Relaxed surfaces of PdS (P42/mmc)

Miller indices refer to the conventional cell with roughly a = 3.5 Å, c = 6.2 Å. A slab's termination, or an adsorbate's site, needn't be the most stable one. Unless it was free, the lattice is the bulk crystal's, which may come from another functional.

A (101) slab (10 Pd and 10 S atoms), relaxed in r2SCAN:
20
Lattice="3.4978 0 0 0 7.0873 0 0 0 27.9696" pbc="T T F"
S 0 3.9 7.242
Pd 0 1.795 8.006
Pd 1.749 5.188 8.092
S 0 6.616 8.67
S 0 2.295 10.199
Pd 0 0.09 10.935
Pd 1.749 3.678 10.858
S 0 4.984 11.695
S 0 0.572 13.227
Pd 1.749 1.908 13.985
Pd 0 5.452 13.985
S 0 3.245 14.742
S 0 5.92 16.275
Pd 0 3.726 17.035
Pd 1.749 0.139 17.112
S 0 1.522 17.771
S 0 4.288 19.3
Pd 1.749 5.716 19.877
Pd 0 2.021 19.963
S 0 7.004 20.728

A (102) slab (28 Pd and 28 S atoms), relaxed in r2SCAN with the first 24 atoms held:
56
Lattice="6.9956 0 0 3.4978 9.3238 0 0 0 29.3106" pbc="T T F"
Pd 5.247 5.249 11.765
Pd 8.745 5.249 11.765
Pd 3.498 1.899 12.921
Pd 6.996 1.899 12.921
S 3.498 4.23 12.921
S 6.996 4.23 12.921
S 3.498 8.892 12.921
S 6.996 8.892 12.921
Pd 5.247 7.873 14.077
Pd 8.745 7.873 14.077
S 3.498 2.193 15.233
S 6.996 2.193 15.233
Pd 3.498 4.524 15.233
Pd 6.996 4.524 15.233
S 3.498 6.854 15.233
S 6.996 6.854 15.233
Pd 1.749 1.174 16.39
Pd 5.247 1.174 16.39
S 3.498 0.155 17.546
S 6.996 0.155 17.546
S 3.498 4.817 17.546
S 6.996 4.817 17.546
Pd 3.498 7.148 17.546
Pd 6.996 7.148 17.546
S 3.498 7.956 7.463
S 6.989 8.361 8.232
S 3.5 3.595 8.251
S 6.994 3.71 8.287
Pd 5.598 0.05 8.431
Pd 1.39 0.06 8.425
Pd 3.51 5.864 8.353
Pd 6.982 5.978 8.423
Pd 1.753 2.679 9.483
Pd 5.243 2.675 9.482
S 3.497 1.611 10.597
S 6.997 1.635 10.617
S 3.499 6.327 10.592
S 6.995 6.281 10.645
Pd 6.992 8.579 10.598
Pd 3.504 8.642 10.65
Pd 1.749 3.827 18.741
Pd 5.247 3.84 18.729
S 3.517 2.734 19.798
S 6.977 2.734 19.798
Pd 3.7 0.427 19.855
Pd 6.793 0.427 19.855
S 3.464 7.396 19.859
S 7.029 7.397 19.859
Pd 8.745 6.199 20.878
Pd 5.247 6.295 20.912
Pd 3.802 3.026 22.007
Pd 6.692 3.026 22.007
S 3.515 5.259 22.09
S 6.978 5.259 22.09
S 4.192 0.694 22.162
S 6.302 0.694 22.161

A (100) slab (16 Pd and 16 S atoms), relaxed in r2SCAN:
32
Lattice="3.4978 0 0 0 12.3279 0 0 0 28.2713" pbc="T T F"
S 0 4.63 7.289
S 0 7.697 7.289
Pd 1.749 6.164 7.498
Pd 0 3.138 8.959
Pd 0 9.19 8.959
Pd 1.749 6.164 10.453
S 0 4.641 10.633
S 0 7.686 10.633
S 0 1.522 10.664
S 0 10.806 10.664
Pd 1.749 0 10.785
Pd 0 3.097 12.381
Pd 0 9.231 12.381
Pd 1.749 0 14.052
S 0 1.541 14.11
S 0 10.787 14.11
S 0 4.623 14.161
Pd 1.749 6.164 14.219
S 0 7.705 14.161
Pd 0 3.067 15.891
Pd 0 9.261 15.891
Pd 1.749 6.164 17.486
S 0 1.523 17.639
S 0 4.642 17.607
S 0 7.686 17.607
S 0 10.805 17.639
Pd 1.749 0 17.819
Pd 0 3.026 19.313
Pd 0 9.302 19.313
Pd 1.749 0 20.773
S 0 1.533 20.982
S 0 10.794 20.982

A (201) slab (28 Pd and 28 S atoms), relaxed in r2SCAN:
56
Lattice="6.9956 0 0 0 12.8145 0 0 0 26.0575" pbc="T T F"
S 3.478 10.23 7.616
S 6.879 10.231 7.612
Pd 5.178 11.75 7.982
Pd 1.686 2.078 8.136
Pd 1.679 11.585 8.25
S 0.023 0.415 8.392
S 3.339 0.409 8.402
Pd 3.63 8.404 8.903
Pd 6.732 8.403 8.895
S 0.032 3.447 9.176
S 3.336 3.444 9.184
Pd 5.181 4.898 9.611
Pd 1.684 4.936 9.861
S 3.488 6.39 10.1
S 6.876 6.39 10.092
Pd 3.445 1.496 10.466
Pd 6.914 1.499 10.458
S 3.446 9.398 10.929
S 6.909 9.4 10.921
Pd 1.679 10.892 11.209
Pd 5.177 10.896 11.271
S 3.423 12.36 11.735
S 6.932 12.362 11.727
Pd 3.512 7.433 12.187
Pd 6.849 7.436 12.178
S 3.422 2.526 12.568
S 6.942 2.528 12.562
Pd 1.684 4.029 12.956
Pd 5.182 3.979 13.059
S 6.92 5.482 13.445
S 3.444 5.48 13.455
Pd 0.018 0.575 13.829
Pd 3.351 0.573 13.836
S 3.436 8.46 14.288
S 6.923 8.464 14.279
Pd 1.682 9.928 14.741
Pd 5.18 9.931 14.805
S 3.414 11.423 15.093
S 6.946 11.425 15.086
Pd 6.946 6.513 15.547
Pd 3.421 6.51 15.559
S 3.382 1.617 15.922
S 6.99 1.617 15.917
Pd 5.186 3.071 16.151
Pd 1.689 3.11 16.405
S 3.536 4.561 16.839
S 6.838 4.564 16.828
Pd 0.136 12.416 17.113
Pd 3.236 12.417 17.119
S 3.529 7.594 17.624
S 6.845 7.599 17.611
Pd 5.186 9.238 17.764
Pd 5.194 5.931 17.878
Pd 1.689 9.072 18.037
S 3.389 10.591 18.404
S 6.984 10.592 18.402
